Relaxed structures from a DFT study of HfF4 adsorbed on bare Ru(0001)

They can include metastable forms and reference structures, such as a clean host or a free molecule. Learned potentials proposed many of the starting structures, and made any amorphous part.

A slab (F4HfRu64), relaxed in r2SCAN+rVV10 with the first 32 atoms held:
69
Lattice="10.788 0 0 -5.394 9.3427 0 0 0 27" pbc="T T F"
Ru 0 1.557 5
Ru 2.697 1.557 5
Ru 5.394 1.557 5
Ru 8.091 1.557 5
Ru -1.349 3.893 5
Ru 1.349 3.893 5
Ru 4.045 3.893 5
Ru 6.743 3.893 5
Ru -2.697 6.229 5
Ru 0 6.229 5
Ru 2.697 6.229 5
Ru 5.394 6.229 5
Ru -4.045 8.564 5
Ru -1.349 8.564 5
Ru 1.349 8.564 5
Ru 4.045 8.564 5
Ru 1.349 0.779 7.126
Ru 4.045 0.779 7.126
Ru 6.743 0.779 7.126
Ru 9.44 0.779 7.126
Ru 0 3.114 7.126
Ru 2.697 3.114 7.126
Ru 5.394 3.114 7.126
Ru 8.091 3.114 7.126
Ru -1.349 5.45 7.126
Ru 1.349 5.45 7.126
Ru 4.045 5.45 7.126
Ru 6.743 5.45 7.126
Ru -2.697 7.786 7.126
Ru 0 7.786 7.126
Ru 2.697 7.786 7.126
Ru 5.394 7.786 7.126
Ru 2.704 1.548 9.246
Ru -1.347 3.888 9.247
Ru 1.352 3.891 9.241
Ru 4.063 3.893 9.206
Ru -4.038 8.552 9.244
Ru 1.354 8.558 9.248
Ru 4.053 8.561 9.249
Ru 8.101 1.549 9.251
Ru 0.007 1.553 9.258
Ru 5.398 1.552 9.252
Ru 6.759 3.885 9.255
Ru -2.684 6.226 9.262
Ru 0.01 6.225 9.251
Ru 2.703 6.221 9.251
Ru 5.404 6.229 9.25
Ru -1.339 8.56 9.254
Ru 1.343 0.739 11.319
Ru 4.069 0.779 11.309
Ru 6.74 0.774 11.296
Ru 9.415 0.758 11.287
Ru -0.014 3.125 11.324
Ru 2.743 3.143 11.272
Ru 5.39 3.113 11.294
Ru 8.073 3.112 11.291
Ru 4.046 5.44 11.294
Ru 6.748 5.446 11.294
Ru -1.353 5.462 11.293
Ru 1.367 5.462 11.302
Ru -2.684 7.765 11.295
Ru 0.002 7.782 11.301
Ru 2.698 7.78 11.296
Ru 5.387 7.757 11.289
F 1.229 0.752 13.469
F 0.019 3.038 13.458
Hf 2.027 2.619 13.787
F 3.528 1.708 14.546
F 2.07 4.169 14.887

A slab (F4HfRu64), relaxed in rev-vdW-DF2 with the first 32 atoms held:
69
Lattice="10.8452 0 0 -5.4226 9.3922 0 0 0 27.1431" pbc="T T F"
Ru 0 1.565 5.026
Ru 2.711 1.565 5.026
Ru 5.423 1.565 5.026
Ru 8.134 1.565 5.026
Ru -1.356 3.914 5.026
Ru 1.356 3.914 5.026
Ru 4.066 3.914 5.026
Ru 6.779 3.914 5.026
Ru -2.711 6.262 5.026
Ru 0 6.262 5.026
Ru 2.711 6.262 5.026
Ru 5.423 6.262 5.026
Ru -4.066 8.609 5.026
Ru -1.356 8.609 5.026
Ru 1.356 8.609 5.026
Ru 4.066 8.609 5.026
Ru 1.356 0.783 7.164
Ru 4.066 0.783 7.164
Ru 6.779 0.783 7.164
Ru 9.49 0.783 7.164
Ru 0 3.131 7.164
Ru 2.711 3.131 7.164
Ru 5.423 3.131 7.164
Ru 8.134 3.131 7.164
Ru -1.356 5.479 7.164
Ru 1.356 5.479 7.164
Ru 4.066 5.479 7.164
Ru 6.779 5.479 7.164
Ru -2.711 7.827 7.164
Ru 0 7.827 7.164
Ru 2.711 7.827 7.164
Ru 5.423 7.827 7.164
Ru 0.003 1.563 9.304
Ru 2.721 1.557 9.301
Ru 5.427 1.558 9.294
Ru 8.137 1.561 9.302
Ru -1.347 3.903 9.31
Ru 1.36 3.903 9.281
Ru 4.071 3.909 9.295
Ru 6.787 3.907 9.291
Ru -2.715 6.264 9.284
Ru 0.002 6.257 9.3
Ru 2.727 6.269 9.252
Ru 5.435 6.255 9.296
Ru -4.056 8.61 9.309
Ru -1.341 8.605 9.309
Ru 1.358 8.602 9.306
Ru 4.077 8.614 9.299
Ru 8.107 3.102 11.349
Ru 1.422 5.471 11.321
Ru 6.754 5.483 11.345
Ru 2.734 7.825 11.348
Ru 1.364 0.773 11.355
Ru 4.061 0.791 11.36
Ru 6.785 0.791 11.357
Ru 9.482 0.768 11.357
Ru 0.02 3.13 11.405
Ru 2.735 3.133 11.355
Ru 5.423 3.127 11.356
Ru -1.426 5.471 11.361
Ru 4.056 5.478 11.352
Ru -2.736 7.846 11.351
Ru 0.015 7.821 11.413
Ru 5.427 7.821 11.356
F 0.156 3.459 13.648
F -1.575 5.478 13.581
F 0.166 7.494 13.65
Hf 0.432 5.475 13.793
F 1.649 5.473 15.264

A slab (F4HfRu64), relaxed in vdW-DF2 with the first 32 atoms held:
69
Lattice="11.1785 0 0 -5.5893 9.6809 0 0 0 27.9774" pbc="T T F"
Ru 0 1.613 5.181
Ru 2.795 1.613 5.181
Ru 5.589 1.613 5.181
Ru 8.384 1.613 5.181
Ru -1.398 4.034 5.181
Ru 1.398 4.034 5.181
Ru 4.191 4.034 5.181
Ru 6.987 4.034 5.181
Ru -2.795 6.455 5.181
Ru 0 6.455 5.181
Ru 2.795 6.455 5.181
Ru 5.589 6.455 5.181
Ru -4.191 8.874 5.181
Ru -1.398 8.874 5.181
Ru 1.398 8.874 5.181
Ru 4.191 8.874 5.181
Ru 1.398 0.807 7.384
Ru 4.191 0.807 7.384
Ru 6.987 0.807 7.384
Ru 9.782 0.807 7.384
Ru 0 3.227 7.384
Ru 2.795 3.227 7.384
Ru 5.589 3.227 7.384
Ru 8.384 3.227 7.384
Ru -1.398 5.647 7.384
Ru 1.398 5.647 7.384
Ru 4.191 5.647 7.384
Ru 6.987 5.647 7.384
Ru -2.795 8.068 7.384
Ru 0 8.068 7.384
Ru 2.795 8.068 7.384
Ru 5.589 8.068 7.384
Ru 2.808 6.462 9.534
Ru 0.001 1.611 9.591
Ru 2.804 1.604 9.585
Ru 5.592 1.606 9.579
Ru 8.387 1.609 9.587
Ru -1.389 4.023 9.598
Ru 1.4 4.027 9.568
Ru 4.195 4.03 9.58
Ru 6.995 4.029 9.576
Ru 0.003 6.447 9.591
Ru 5.601 6.447 9.582
Ru -2.801 6.457 9.569
Ru -4.181 8.875 9.593
Ru -1.382 8.869 9.596
Ru 1.398 8.867 9.592
Ru 4.202 8.88 9.584
Ru 1.405 0.795 11.7
Ru 4.184 0.815 11.707
Ru 6.993 0.815 11.703
Ru 9.771 0.79 11.704
Ru 0.022 3.219 11.748
Ru 2.823 3.231 11.699
Ru 5.591 3.224 11.702
Ru 8.355 3.196 11.695
Ru -1.477 5.638 11.705
Ru 1.466 5.635 11.686
Ru 4.175 5.645 11.696
Ru 6.959 5.652 11.692
Ru -2.822 8.089 11.696
Ru 2.819 8.067 11.69
Ru 5.595 8.061 11.701
Ru 0.018 8.067 11.757
F -1.591 5.646 14.024
F 0.206 3.599 14.087
F 0.221 7.684 14.085
Hf 0.44 5.639 14.245
F 1.713 5.636 15.71
